Relaxed structures from a DFT study of randomly placed Cl atoms on Ru sites in RuAl (Pm-3m); 11.8 per 100 lattice sites, or 24% of the Ru sites

They can include metastable forms, forms that only their symmetry keeps from distorting, and reference structures, such as a clean host or a free molecule. Many lattices were held, and may come from another functional. Learned potentials proposed many of the starting structures, and made any amorphous part.

A periodic cell (106 Al, 25 Cl and 81 Ru atoms), relaxed in PBEsol with the lattice free:
212
Lattice="0.0609 -12.2182 6.0408 3.1326 -6.1271 -12.0877 15.4044 2.9699 3.0041" pbc="T T T"
Al 4.963 -7.487 -10.836
Cl 3.808 -8.712 -9.271
Ru 6.181 -9.154 -9.206
Ru 9.418 -6.26 -9.233
Ru 3.323 -6.308 -9.117
Ru 12.374 -6.171 -9.095
Ru 6.289 -6.14 -9.064
Al 4.318 -4.241 -8.059
Al 4.779 -13.899 -7.686
Al 4.76 -11.024 -7.732
Al 7.967 -7.709 -7.746
Al 8.121 -4.805 -7.742
Al 10.819 -7.743 -7.646
Al 13.644 -7.609 -7.632
Al 13.797 -4.763 -7.573
Al 16.947 -4.777 -7.597
Al 10.849 -4.714 -7.592
Al 7.665 -10.663 -7.529
Al 10.818 -10.642 -7.536
Al 17.354 -7.544 -7.261
Cl 5.403 -8.883 -6.86
Al 3.701 -6.875 -6.813
Cl 15.295 -2.642 -6.706
Cl 5.822 -5.993 -6.596
Cl 6.746 -3.163 -6.639
Cl 14.858 -9.359 -6.286
Ru 3.044 -15.383 -6.091
Ru 12.405 -9.257 -6.095
Ru 9.286 -9.198 -6.109
Ru 9.301 -6.271 -6.07
Ru 12.265 -6.22 -6.084
Ru 3.136 -2.983 -6.146
Ru 6.104 -15.344 -6.033
Ru 6.187 -12.292 -6.012
Ru 15.355 -6.477 -5.96
Ru 12.269 -3.187 -6.031
Ru 9.083 -12.141 -5.94
Ru 3.199 -8.993 -5.789
Cl 3.705 -12.294 -5.51
Cl 9.199 -2.569 -5.488
Cl 15.057 -12.084 -5.249
Cl 3.162 -5.171 -5.203
Al 7.36 -10.284 -4.898
Al 5.218 -3.932 -4.863
Al 17.04 -5.111 -4.841
Al 7.893 -14.127 -4.738
Al 13.705 -4.79 -4.691
Al 17.042 -1.343 -4.713
Al 4.909 -16.983 -4.632
Al 7.851 -16.926 -4.57
Al 10.948 -10.666 -4.631
Al 17.277 -10.564 -4.486
Al 10.794 -7.784 -4.522
Al 17.285 -7.794 -4.537
Al 13.557 -7.629 -4.478
Al 10.779 -4.806 -4.533
Al 13.718 -1.495 -4.527
Al 14.009 -14.099 -4.386
Al 10.804 -13.678 -4.369
Al 7.81 -7.697 -4.43
Al 7.862 -4.92 -4.406
Al 11.015 -1.555 -4.436
Al 5.149 -13.893 -4.326
Al 4.8 -10.582 -4.274
Al 13.864 -10.518 -4.172
Al 4.799 -7.867 -4.206
Cl 2.974 -14.664 -3.797
Cl 15.959 -3.405 -3.781
Cl 8.717 -11.694 -3.525
Ru 9.452 -15.401 -3.136
Ru 3.23 -12.284 -3.072
Ru 9.224 -9.344 -3.068
Ru 15.412 -8.785 -3.092
Ru 12.319 -3.264 -3.133
Ru 9.261 -3.163 -3.121
Ru 15.554 -15.579 -3.037
Ru 6.47 -15.388 -2.973
Ru 12.367 -15.332 -3.02
Ru 6.322 -12.174 -3.018
Ru 12.32 -12.196 -2.998
Ru 12.278 -9.215 -2.972
Ru 9.317 -6.319 -2.993
Ru 6.393 -3.128 -2.972
Ru 3.108 -9.292 -2.929
Ru 6.293 -9.212 -2.871
Ru 6.196 -6.158 -2.902
Ru 12.243 -6.167 -2.947
Cl 2.73 -3.148 -2.705
Cl 15.299 -6.203 -2.521
Cl 3.718 -5.967 -2.532
Cl 15.955 -12.577 -2.431
Al 8.058 -13.607 -1.847
Al 16.613 -10.41 -1.773
Al 13.943 -1.79 -1.825
Al 10.748 -1.85 -1.67
Al 10.831 -13.776 -1.566
Al 16.43 -1.732 -1.587
Al 13.508 -13.751 -1.513
Al 4.806 -13.679 -1.485
Al 1.576 -10.787 -1.499
Al 10.767 -7.799 -1.479
Al 7.938 -4.788 -1.545
Al 10.741 -4.735 -1.519
Al 4.797 -1.635 -1.504
Al 7.918 -1.648 -1.469
Al 1.466 -1.368 -1.496
Al 17.46 -14.125 -1.424
Al 4.696 -10.767 -1.441
Al 10.81 -10.752 -1.434
Al 13.737 -10.666 -1.406
Al 1.44 -7.782 -1.424
Al 13.676 -7.838 -1.354
Al 7.783 -7.734 -1.42
Al 17.038 -7.715 -1.352
Al 1.311 -4.792 -1.392
Al 13.652 -4.62 -1.386
Al 7.748 -10.643 -1.299
Al 4.791 -7.908 -1.326
Al 4.991 -4.39 -1.335
Al 17.039 -4.675 -1.14
Cl 11.961 -0.115 -0.417
Ru 2.969 -3.086 -0.245
Ru 3.269 -0.043 -0.151
Ru 3.167 -12.352 -0.069
Ru 15.349 -12.331 -0.069
Ru 3.086 -9.265 -0.052
Ru 3.14 -6.202 -0.143
Ru 12.283 -12.295 0.04
Ru 6.305 -12.208 0.028
Ru 9.333 -9.285 0.023
Ru 15.43 -9.257 -0.039
Ru 9.302 -6.263 0.04
Ru 12.31 -6.266 0.01
Ru 15.375 -6.242 -0.036
Ru 9.39 -3.171 -0.026
Ru 15.272 -3.172 0.001
Ru 0.023 -0.092 0.013
Ru 6.308 -0.106 -0.012
Ru 9.433 -0.106 -0.041
Ru 15.563 -0.075 0.006
Ru 9.257 -12.37 0.083
Ru 12.307 -9.292 0.09
Ru 6.189 -6.231 0.088
Ru 6.226 -9.274 0.173
Cl 12.648 -2.846 0.431
Cl 6.419 -3.559 0.593
Al 4.201 -4.454 1.284
Al 1.512 -13.656 1.359
Al 4.571 -10.75 1.418
Al 4.562 -7.89 1.441
Al 1.588 -7.767 1.422
Al 1.588 -4.813 1.365
Al 13.91 -10.806 1.49
Al 1.591 -10.747 1.456
Al 7.895 -10.711 1.532
Al 10.858 -10.747 1.546
Al 16.893 -10.685 1.502
Al 7.845 -7.802 1.513
Al 10.842 -7.774 1.543
Al 13.899 -7.776 1.48
Al 10.79 -4.828 1.493
Al 4.604 -1.479 1.475
Al 7.877 -1.532 1.479
Al 14.07 -1.307 1.494
Al 7.859 1.399 1.499
Al 13.939 1.424 1.482
Al 4.755 -13.58 1.584
Al 13.976 -4.937 1.552
Al 8.108 -4.841 1.593
Al 10.727 1.472 1.622
Al 10.619 -1.617 1.664
Al 7.543 -13.437 1.867
Cl 5.68 -5.757 2.466
Ru 15.498 -12.309 2.933
Ru 0.124 -6.243 2.949
Ru 3.165 -6.168 2.892
Ru 6.113 -3.163 2.926
Ru 9.506 -12.365 2.989
Ru 3.081 -12.213 2.986
Ru 12.502 -9.342 3.022
Ru 3.114 -9.232 2.962
Ru 9.337 -9.238 3.003
Ru 15.428 -9.222 2.964
Ru 15.46 -6.337 2.992
Ru 12.403 -6.249 2.999
Ru 9.207 -3.161 3.002
Ru 15.312 -3.21 3.037
Ru 15.494 -0.056 3.041
Ru 6.256 -9.216 3.109
Ru 12.371 -0.239 3.13
Ru 12.434 -12.326 3.161
Ru 9.302 -6.328 3.184
Cl 12.917 -2.64 3.255
Cl 6.178 -11.667 3.75
Al 7.074 -7.077 4.096
Al 10.917 -4.599 4.09
Al 10.866 -10.618 4.381
Al 11.105 -7.889 4.381
Al 8.239 -10.923 4.453
Al 14.084 -10.765 4.482
Al 1.533 -10.739 4.524
Al 14.036 -4.962 4.518
Al 4.377 -10.526 4.556
Al 13.94 -7.787 4.558
Al 4.455 -7.707 4.564
Cl 6.984 -9.169 5.429
Cl 9.317 -6.858 5.578
Ru 9.437 -9.257 5.985
Ru 15.513 -9.314 5.963
Ru 12.416 -9.312 6.076
Ru 15.462 -6.271 6.076
Al 14.05 -7.963 7.456

A periodic cell (106 Al, 25 Cl and 81 Ru atoms), relaxed in PBEsol with the lattice free:
212
Lattice="-3.0743 6.0098 -12.3177 3.0015 -12.0915 -6.1769 -15.2209 -3.0467 -0.0589" pbc="T T T"
Cl -5.697 -6.6 -18.039
Al -14.037 -7.64 -17.278
Al -10.514 -7.487 -17.255
Al -7.91 -7.812 -17.179
Al -1.721 -4.643 -17.08
Al -4.518 -4.404 -16.934
Cl -12.654 -6.239 -16.04
Cl -11.963 -9.274 -15.864
Ru -8.983 -6.184 -15.689
Ru -9.393 -9.114 -15.523
Ru -3.118 -6.104 -15.401
Ru -0.088 -5.958 -15.363
Cl -8.39 -3.878 -15.413
Cl -11.304 -3.753 -15.413
Ru -6.05 -3.141 -15.372
Ru -2.994 -3.147 -15.299
Cl -6.421 -6.441 -15.158
Ru -15.275 -3.136 -15.168
Cl -15.535 -6.602 -15.144
Al -1.842 -1.483 -13.969
Al -16.988 -1.355 -14.043
Al -13.799 -10.64 -13.871
Al -10.576 -1.465 -13.853
Al -7.577 1.37 -13.867
Al -4.646 1.482 -13.935
Al -10.668 -10.717 -13.837
Al -7.874 -7.795 -13.784
Al -4.518 -7.729 -13.833
Al -10.641 -7.525 -13.797
Al -1.52 -7.533 -13.764
Al -4.566 -4.556 -13.771
Al -13.508 -4.401 -13.844
Al -13.605 -1.476 -13.839
Al -7.601 -1.492 -13.836
Al -4.61 -1.544 -13.85
Al -10.69 1.411 -13.782
Al -13.664 -7.718 -13.677
Al -1.766 -4.83 -13.721
Al -10.603 -4.634 -13.472
Al -7.593 -4.517 -13.406
Cl -15.709 -2.735 -12.684
Ru -12.228 2.921 -12.489
Ru -12.175 -9.18 -12.401
Ru -9.26 -9.206 -12.398
Ru -6.125 -9.176 -12.395
Ru -6.164 -6.256 -12.418
Ru -12.272 -6.079 -12.35
Ru -15.329 -0.07 -12.363
Ru -12.17 -0.124 -12.351
Ru -9.103 0.022 -12.437
Ru -6.077 -0.003 -12.405
Ru -3.043 0.018 -12.37
Ru -6.167 2.992 -12.443
Ru -3.044 -9.133 -12.257
Ru -0.014 -9.074 -12.28
Ru -3.173 -6.223 -12.332
Ru -9.11 -6.144 -12.322
Ru -0.021 -6.107 -12.329
Ru -12.113 -2.985 -12.28
Ru -6.046 -3.026 -12.299
Ru -9.092 3.022 -12.309
Ru -3.161 3.01 -12.333
Ru -3.019 -3.073 -12.221
Ru -9.14 -2.993 -12.223
Ru -15.261 2.933 -12.194
Cl -0.545 -2.648 -12.09
Al -1.629 -4.935 -10.959
Al -4.81 -4.803 -11.013
Al -10.533 -1.371 -10.984
Al -13.564 1.289 -10.989
Al -4.563 1.454 -11.024
Al -13.788 -10.59 -10.904
Al -7.908 -10.535 -10.923
Al -13.626 -7.713 -10.889
Al -10.687 -7.643 -10.921
Al -4.653 -1.355 -10.879
Al -17.003 1.433 -10.922
Al -7.67 1.405 -10.945
Al -10.71 1.476 -10.88
Al -10.699 -10.718 -10.839
Al -7.65 -7.668 -10.839
Al -4.636 -7.652 -10.778
Al -1.515 -7.611 -10.767
Al -10.595 -4.631 -10.811
Al -13.548 -4.362 -10.826
Al -13.767 -1.479 -10.822
Al -7.562 -1.484 -10.833
Al -4.576 4.582 -10.827
Al -1.436 -10.484 -10.69
Al -7.633 -4.557 -10.737
Al -4.347 -10.412 -10.601
Al -1.686 -1.206 -10.629
Al -1.732 1.686 -10.646
Al -7.267 4.084 -10.467
Cl -3.443 -3.496 -9.614
Ru -12.248 -9.231 -9.441
Ru -6.141 -9.203 -9.352
Ru -9.214 -9.139 -9.363
Ru -12.177 -6.068 -9.372
Ru -9.158 0.02 -9.383
Ru -15.337 0.14 -9.38
Ru -9.034 -12.168 -9.301
Ru -9.144 -6.112 -9.31
Ru -6.133 -6.108 -9.316
Ru -3.14 -6.02 -9.257
Ru -6.023 -3.046 -9.301
Ru -15.333 -2.917 -9.307
Ru -12.19 -0.059 -9.256
Ru -6.093 0.06 -9.293
Ru -9.355 3.109 -9.327
Ru 0.081 -9.088 -9.194
Ru -2.972 -8.972 -9.191
Ru -0.073 -6.005 -9.24
Cl -0.573 -3.575 -9.211
Ru -9.146 -2.958 -9.242
Ru -3.16 0.079 -9.22
Ru -3.164 3.111 -9.188
Cl -11.575 -2.445 -9.144
Cl -5.6 2.432 -9.057
Cl -12.676 -12.571 -8.969
Cl -6.423 -11.721 -8.984
Al -13.745 -4.539 -8.319
Al -10.811 -7.711 -8.202
Al -7.984 1.635 -8.066
Al -7.549 -7.68 -7.997
Al -10.683 -10.683 -7.916
Al -13.608 -7.7 -7.915
Al -10.612 -4.556 -7.862
Al -7.56 -4.503 -7.864
Al -7.55 -1.638 -7.887
Al -13.984 -1.324 -7.927
Al -10.817 1.535 -7.868
Al -4.651 -7.589 -7.847
Al -1.432 -7.571 -7.806
Al -1.649 -1.343 -7.752
Al -10.562 -13.701 -7.652
Al -1.539 -10.461 -7.681
Al -13.785 -10.399 -7.7
Al -7.894 -10.413 -7.669
Al -4.403 -10.39 -7.716
Al -4.505 -1.572 -7.728
Al -1.538 1.577 -7.681
Al -4.705 -4.661 -7.628
Al 1.155 -10.796 -7.516
Al -10.22 -1.177 -7.469
Al -1.864 -4.722 -7.364
Al -4.216 1.426 -7.439
Cl -6.342 0.638 -6.787
Cl -9.335 -6.513 -6.675
Cl -14.973 -5.422 -6.614
Ru -6.085 -12.068 -6.517
Cl -12.705 -2.758 -6.502
Ru -12.299 -12.097 -6.427
Ru -6.175 -8.986 -6.335
Ru -6.221 -6.112 -6.268
Ru 2.897 -12.071 -6.201
Ru -9.24 -12.049 -6.204
Ru 0.001 -8.977 -6.153
Ru -9.228 -8.922 -6.244
Ru -6.145 -3.069 -6.188
Ru -15.103 -3.004 -6.2
Ru -9.088 -3.026 -6.183
Ru -12.24 -0.177 -6.215
Ru -15.237 -0.043 -6.206
Ru -0.229 -12.2 -6.072
Ru -3.041 -8.916 -6.098
Cl -11.59 -8.402 -6.112
Ru 0.029 -5.93 -6.132
Ru -2.909 -0.088 -6.096
Ru -3.161 -2.975 -6.009
Cl -8.967 0.501 -5.7
Cl -2.887 -6.521 -5.635
Cl -12.272 -5.697 -5.582
Al -4.515 -10.652 -5.171
Al -7.472 -10.633 -5.059
Al -4.939 -1.064 -5.012
Al -11.057 -10.521 -4.85
Al -4.535 -4.861 -4.91
Al -7.861 -4.787 -4.876
Al -10.8 -1.775 -4.655
Al -1.556 1.445 -4.749
Al -7.597 -7.574 -4.612
Al 1.497 -7.518 -4.605
Al -1.407 -4.338 -4.57
Al -1.396 -1.387 -4.563
Al -4.835 -7.727 -4.539
Al -13.789 -7.646 -4.455
Al -10.571 -4.464 -4.482
Al -7.628 -1.539 -4.538
Al -1.316 -7.711 -4.402
Al -13.711 -1.464 -4.449
Al -13.758 -4.362 -4.253
Al -10.337 -7.927 -4.041
Cl -6.187 -3.503 -3.684
Cl -3.507 -2.444 -3.585
Ru -3.052 -6.11 -3.169
Ru -6.102 -6.028 -3.201
Ru -12.153 -6.112 -3.093
Ru -9.078 -6.022 -3.059
Ru -0.078 -6.003 -3.092
Ru -9.133 -3.047 -3.103
Ru -3.133 -0.028 -3.092
Ru -6.058 0.065 -3.075
Ru -15.32 -2.921 -3.021
Ru -0.054 -2.885 -3.019
Ru -12.152 -3.065 -2.946
Al -7.517 -1.625 -1.642
Al -4.636 -1.538 -1.603
Al -10.691 -4.62 -1.52
Al -13.715 -4.51 -1.502
Al -10.759 -1.657 -1.468
Al -1.559 -1.458 -1.481

A periodic cell (106 Al, 25 Cl and 81 Ru atoms), relaxed in PBEsol with the lattice free:
212
Lattice="0.0281 -6.0581 12.1566 -9.234 9.1006 6.064 -12.2931 -9.0654 -3.0566" pbc="T T T"
Al -10.635 -7.789 -1.462
Al -13.633 -7.558 -1.328
Ru -12.321 -9.208 0.042
Ru -15.231 -5.947 -0.039
Cl -11.732 -5.634 0.035
Ru -6.141 -2.869 -0.002
Ru -9.233 -5.95 0.142
Ru -9.156 -2.781 0.096
Al -16.698 -4.249 1.259
Al -13.953 -7.571 1.396
Al -13.803 -1.483 1.44
Al -10.807 -7.963 1.484
Al -14 -4.302 1.546
Al -7.602 -4.326 1.501
Al -1.511 -1.721 1.545
Al -10.602 -4.146 1.621
Al -10.936 -1.491 1.562
Al -4.608 1.841 1.63
Al -4.773 -4.503 1.656
Al -4.572 -1.737 1.677
Al -7.48 -1.589 1.839
Cl -8.8 -6.466 2.626
Cl -11.666 -6.221 2.905
Cl -15.896 -0.29 2.93
Ru -3.052 -0.06 2.931
Ru -9.078 -8.969 3.032
Ru -15.543 -5.923 3.014
Ru -3.069 -3.152 3.013
Ru -18.384 -3.041 2.969
Ru -12.378 -2.921 2.977
Ru -15.494 -2.803 2.987
Ru -18.444 -0.067 3.042
Ru -9.131 0.038 2.981
Ru -6.199 -6.108 3.061
Ru -9.201 -2.892 3.128
Ru -21.472 -0.025 3.133
Ru -12.23 0.058 3.065
Ru -6.135 -3.075 3.158
Ru -6.061 0.031 3.194
Ru -6.054 3.135 3.225
Cl -12.704 -8.845 3.583
Al -14.101 1.427 4.313
Al -4.337 1.509 4.337
Al -14.269 -4.402 4.433
Al -4.555 -1.669 4.445
Al -1.532 -1.669 4.392
Al -7.868 4.661 4.395
Al -10.661 -10.52 4.507
Al -10.112 -4.604 4.536
Al -10.688 -1.437 4.544
Al -4.61 -4.559 4.61
Al -19.982 -1.562 4.583
Al -13.82 -1.527 4.562
Al -7.664 -1.477 4.575
Al -10.733 1.433 4.622
Al -7.745 1.484 4.586
Al -10.51 4.744 4.566
Al -7.559 -7.624 4.718
Al -14.009 -7.196 4.675
Al -7.527 -4.509 4.703
Al -16.96 -4.365 4.714
Al -17.066 -1.57 4.714
Al -17.044 1.657 4.655
Al -13.802 -10.784 4.753
Al -10.536 -7.532 4.772
Cl -12.158 -3.899 5.146
Cl -5.775 3.48 5.654
Cl -12.958 3.262 5.773
Ru -12.422 0.073 5.934
Ru -12.269 -12.111 6.026
Ru -12.308 -9.054 5.97
Ru -9.179 -9.086 6.041
Ru -15.406 -9.027 5.979
Ru -15.311 -0.001 6.022
Ru -9.236 3.031 5.967
Ru -18.566 -2.987 6.077
Ru -6.074 -3.022 6.144
Ru -15.448 -2.937 6.084
Ru -3.038 -2.916 6.141
Ru -18.411 0.004 6.092
Ru -9.304 0.033 6.08
Ru -15.461 3.122 6.076
Ru -12.313 5.833 6.062
Ru -9.196 6.056 6.106
Ru -12.265 -6.066 6.173
Ru -6.059 -6.098 6.182
Ru -9.165 -6.013 6.215
Ru -15.405 -5.875 6.203
Ru -0.028 -3.043 6.153
Ru -9.065 -2.906 6.191
Cl -5.826 0.644 6.236
Cl -3.165 -0.422 6.54
Al -7.399 -1.185 7.239
Al -13.889 -10.35 7.444
Al -13.637 -4.299 7.419
Al -13.847 -1.566 7.367
Al -10.996 -1.448 7.388
Al -10.689 -10.388 7.471
Al -16.983 -7.568 7.491
Al -13.739 -7.602 7.523
Al -7.796 -7.646 7.522
Al -4.496 -4.45 7.507
Al -17.128 -4.335 7.517
Al -16.645 1.312 7.456
Al -7.649 4.62 7.471
Al -7.787 -10.523 7.625
Al -10.774 -7.579 7.587
Al -7.585 -4.64 7.58
Al -19.981 -1.522 7.623
Al -16.905 -1.476 7.612
Al -13.904 1.464 7.649
Al -10.851 1.499 7.564
Al -10.739 4.48 7.59
Al -10.715 -4.451 7.653
Al -1.66 -4.47 7.671
Al -7.925 1.629 7.66
Al -19.865 -4.308 7.794
Al -4.69 -1.726 7.814
Al -4.592 1.813 7.865
Cl -8.721 -2.571 8.623
Cl -15.375 -5.582 8.651
Cl -5.761 -6.475 8.78
Ru -15.38 -8.954 8.999
Ru -6.151 -8.942 9.044
Ru -9.139 -0.141 9.014
Ru -6.118 0.058 9.015
Ru -12.291 -9.145 9.084
Ru -9.257 -9.019 9.073
Ru -3.22 -6.117 9.109
Ru -18.463 -5.996 9.066
Ru -12.232 -6.004 9.077
Ru -9.239 -6.026 9.147
Ru -15.372 -3.095 9.079
Ru -6.307 -2.968 9.126
Ru -12.388 -2.935 9.126
Ru -12.377 3.007 9.129
Ru -9.378 -12.035 9.238
Cl -11.976 -11.65 9.237
Ru -3.099 -3.077 9.206
Ru -18.403 -2.878 9.157
Ru -15.267 -0.123 9.2
Ru -6.299 3.111 9.18
Ru -9.209 5.92 9.175
Cl -8.913 3.437 9.427
Cl -12.858 -0.614 9.572
Al -10.935 1.241 10.272
Al -7.816 -7.621 10.438
Al -1.264 -4.972 10.357
Al -13.783 -7.546 10.528
Al -19.891 -4.38 10.531
Al -14.009 -10.365 10.611
Al -16.962 -7.538 10.571
Al -10.856 -7.518 10.592
Al -13.716 -4.545 10.64
Al -10.764 -4.539 10.596
Al -7.902 -4.385 10.598
Al -4.802 -4.373 10.573
Al -10.504 -1.62 10.627
Al -4.666 -1.455 10.597
Al -7.53 1.34 10.573
Al -7.718 -10.478 10.655
Al -10.471 -10.238 10.734
Al -4.308 -7.817 10.69
Al -17.092 -4.446 10.667
Al -16.933 -1.505 10.677
Al -13.927 1.623 10.674
Al -10.94 4.686 10.674
Al -7.621 -1.419 10.771
Al -14.277 -1.933 11.028
Cl -2.48 -3.297 11.544
Cl -6.185 -6.473 11.73
Ru -15.339 -8.882 12.024
Ru -15.478 -6.062 11.969
Ru -12.347 -0.148 11.983
Ru -9.227 0.153 12.045
Ru -12.256 -9.071 12.135
Ru -12.445 -6.073 12.1
Ru -18.552 -6.039 12.081
Ru -12.165 -2.98 12.065
Ru -6.027 0.01 12.089
Cl -9.726 2.598 12.079
Ru -12.265 3.019 12.133
Ru -6.2 -3.004 12.193
Ru -18.661 -2.944 12.189
Ru -15.377 -0.021 12.172
Ru -9.189 -2.943 12.285
Cl -3.473 -5.868 12.63
Cl -8.932 -6.256 12.68
Cl -15.453 -3.908 12.922
Al -17.07 -7.587 13.41
Al -10.916 -4.708 13.427
Al -13.661 1.298 13.449
Al -10.639 -1.279 13.495
Al -7.429 1.366 13.482
Al -4.576 -1.451 13.631
Al -7.633 -1.387 13.635
Al -20.055 -4.58 13.735
Al -17.466 -4.445 13.696
Al -13.927 -1.49 13.674
Al -11.035 1.385 13.695
Al -7.205 -4.543 13.785
Al -13.409 -4.321 13.857
Cl -9.229 -3.6 14.65
Cl -8.757 2.667 14.861
Ru -6.189 -0.023 15.15
Ru -9.229 0.205 15.09
Ru -15.552 -2.945 15.196
Ru -12.293 -0.095 15.164
Cl -11.836 -2.467 15.274
Al -14.177 -1.346 16.573
Al -7.61 1.427 16.845
Al -10.812 1.459 16.85

A periodic cell (106 Al, 25 Cl and 81 Ru atoms), relaxed in PBEsol with the lattice free:
212
Lattice="0.0227 -6.0578 12.1676 -9.2387 9.0942 6.0706 -12.2904 -9.0567 -3.0497" pbc="T T T"
Al -10.636 -7.783 -1.46
Al -13.613 -7.561 -1.338
Ru -15.196 -5.925 -0.041
Cl -11.721 -5.631 0.019
Ru -6.134 -2.864 0.005
Ru -12.309 -9.206 0.053
Ru -9.228 -5.942 0.148
Ru -9.145 -2.771 0.106
Al -16.684 -4.248 1.268
Al -13.914 -7.567 1.392
Al -10.796 -7.951 1.487
Al -7.599 -4.318 1.504
Al -1.502 -1.717 1.546
Al -13.801 -1.48 1.456
Al -13.992 -4.298 1.565
Al -10.6 -4.145 1.624
Al -10.936 -1.49 1.571
Al -4.602 1.837 1.632
Al -4.773 -4.497 1.66
Al -4.593 -1.71 1.7
Al -7.45 -1.568 1.86
Cl -8.793 -6.453 2.641
Cl -11.67 -6.206 2.889
Ru -3.026 -0.055 2.925
Ru -9.077 -8.959 3.044
Ru -15.56 -5.93 3.043
Ru -3.071 -3.148 3.014
Ru -18.377 -3.041 2.981
Ru -12.371 -2.92 2.99
Ru -15.488 -2.804 3.005
Cl -15.886 -0.284 2.951
Ru -9.135 0.043 3.006
Ru -6.204 -6.105 3.069
Ru -9.203 -2.886 3.132
Ru -18.437 -0.064 3.057
Ru -21.468 -0.023 3.136
Ru -12.232 0.055 3.079
Ru -6.138 -3.083 3.179
Ru -6.053 3.156 3.2
Ru -6.065 0.049 3.258
Cl -12.702 -8.831 3.593
Al -14.1 1.423 4.33
Al -4.272 1.556 4.303
Al -4.539 -1.695 4.446
Al -1.529 -1.672 4.398
Al -7.879 4.639 4.408
Al -10.666 -10.509 4.521
Al -14.281 -4.421 4.463
Al -10.126 -4.581 4.556
Al -4.609 -4.565 4.623
Al -19.985 -1.555 4.591
Al -13.82 -1.534 4.586
Al -7.686 -1.495 4.585
Al -10.689 -1.435 4.563
Al -10.736 1.428 4.645
Al -7.815 1.539 4.59
Al -10.516 4.732 4.585
Al -7.56 -7.619 4.729
Al -14.028 -7.193 4.699
Al -7.534 -4.511 4.719
Al -16.977 -4.375 4.727
Al -17.068 -1.574 4.728
Al -17.049 1.659 4.666
Al -13.81 -10.767 4.77
Al -10.545 -7.519 4.777
Cl -12.175 -3.886 5.171
Cl -5.775 3.472 5.637
Cl -5.821 0.595 5.776
Cl -12.96 3.254 5.789
Ru -12.273 -12.094 6.044
Ru -15.417 -9.019 5.993
Ru -12.316 -9.035 5.983
Ru -15.314 -0.006 6.037
Ru -12.424 0.068 5.956
Ru -9.252 3.027 6.011
Ru -9.185 -9.071 6.05
Ru -18.58 -2.981 6.091
Ru -15.459 -2.945 6.099
Ru -18.413 0.004 6.103
Ru -9.309 0.025 6.115
Ru -15.463 3.12 6.086
Ru -12.311 5.835 6.075
Ru -9.197 6.049 6.118
Ru -12.276 -6.053 6.18
Ru -6.059 -6.098 6.197
Ru -9.175 -6.006 6.226
Ru -15.471 -5.898 6.201
Ru -6.074 -3.031 6.164
Ru -0.032 -3.043 6.167
Ru -9.056 -2.897 6.212
Ru -3.043 -2.905 6.151
Cl -3.174 -0.402 6.524
Al -7.348 -1.143 7.232
Al -13.855 -1.582 7.383
Al -11.007 -1.464 7.409
Al -10.695 -10.372 7.483
Al -13.897 -10.33 7.459
Al -17.008 -7.59 7.501
Al -13.753 -7.575 7.541
Al -7.796 -7.642 7.531
Al -4.497 -4.435 7.527
Al -17.148 -4.324 7.513
Al -13.677 -4.34 7.463
Al -16.653 1.311 7.466
Al -7.647 4.617 7.472
Al -7.79 -10.518 7.634
Al -10.782 -7.565 7.599
Al -7.592 -4.638 7.596
Al -19.99 -1.52 7.643
Al -16.912 -1.475 7.623
Al -10.84 1.493 7.598
Al -7.847 1.567 7.649
Al -10.749 4.482 7.614
Al -1.667 -4.462 7.685
Al -10.721 -4.434 7.668
Al -13.914 1.46 7.666
Al -19.871 -4.311 7.821
Al -4.717 -1.677 7.824
Al -4.694 1.719 7.848
Cl -8.697 -2.541 8.613
Cl -15.483 -5.605 8.673
Cl -5.759 -6.465 8.783
Ru -15.385 -8.941 9.019
Ru -9.151 -0.15 9.04
Ru -12.29 -9.129 9.096
Ru -9.257 -9.008 9.085
Ru -6.151 -8.939 9.056
Ru -3.224 -6.115 9.117
Ru -18.441 -5.983 9.093
Ru -12.232 -5.992 9.093
Ru -15.394 -3.099 9.097
Ru -6.308 -2.971 9.142
Ru -12.399 -2.943 9.148
Ru -6.167 0.014 9.084
Ru -12.384 3.002 9.142
Cl -11.981 -11.633 9.232
Ru -9.238 -6.018 9.156
Ru -3.111 -3.065 9.214
Ru -18.41 -2.874 9.173
Ru -15.276 -0.126 9.216
Ru -6.325 3.096 9.18
Ru -9.215 5.903 9.191
Ru -9.382 -12.026 9.255
Cl -8.871 3.404 9.42
Cl -12.868 -0.618 9.588
Al -10.946 1.244 10.297
Al -7.82 -7.614 10.448
Al -1.27 -4.972 10.367
Al -13.788 -7.53 10.538
Al -14.002 -10.347 10.616
Al -16.969 -7.537 10.616
Al -10.852 -7.504 10.61
Al -10.764 -4.539 10.615
Al -19.89 -4.379 10.551
Al -7.9 -4.384 10.609
Al -4.805 -4.365 10.595
Al -10.515 -1.622 10.637
Al -4.667 -1.461 10.626
Al -7.53 1.352 10.633
Al -7.717 -10.472 10.667
Al -4.307 -7.818 10.699
Al -13.737 -4.558 10.65
Al -17.096 -4.416 10.714
Al -16.942 -1.503 10.701
Al -13.935 1.622 10.689
Al -10.952 4.68 10.687
Al -10.47 -10.223 10.752
Al -7.635 -1.424 10.811
Al -14.287 -1.94 11.039
Cl -2.487 -3.299 11.547
Cl -6.187 -6.486 11.729
Ru -15.334 -8.875 12.047
Ru -15.482 -6.06 12.001
Ru -12.353 -0.154 11.999
Ru -12.449 -6.072 12.119
Ru -18.55 -6.029 12.11
Ru -12.172 -2.984 12.08
Ru -6.024 0 12.139
Ru -9.241 0.156 12.071
Cl -9.741 2.6 12.086
Ru -12.255 -9.063 12.151
Ru -6.207 -3.004 12.216
Ru -18.672 -2.938 12.214
Ru -15.383 -0.027 12.188
Ru -12.275 3.016 12.152
Ru -9.192 -2.935 12.292
Cl -3.488 -5.868 12.634
Cl -8.92 -6.243 12.715
Cl -15.451 -3.904 12.945
Al -17.067 -7.581 13.442
Al -10.929 -4.713 13.446
Al -10.647 -1.285 13.516
Al -13.667 1.291 13.466
Al -7.434 1.375 13.5
Al -17.47 -4.434 13.725
Al -13.932 -1.495 13.687
Al -4.57 -1.451 13.653
Al -7.641 -1.391 13.67
Al -11.043 1.379 13.714
Al -20.058 -4.579 13.758
Al -7.186 -4.574 13.801
Al -13.413 -4.323 13.881
Cl -9.241 -3.608 14.637
Cl -8.772 2.667 14.871
Ru -9.236 0.197 15.116
Ru -15.556 -2.948 15.217
Ru -12.298 -0.103 15.184
Ru -6.201 -0.018 15.186
Cl -11.843 -2.476 15.298
Al -14.179 -1.352 16.596
Al -7.615 1.422 16.864
Al -10.816 1.451 16.871
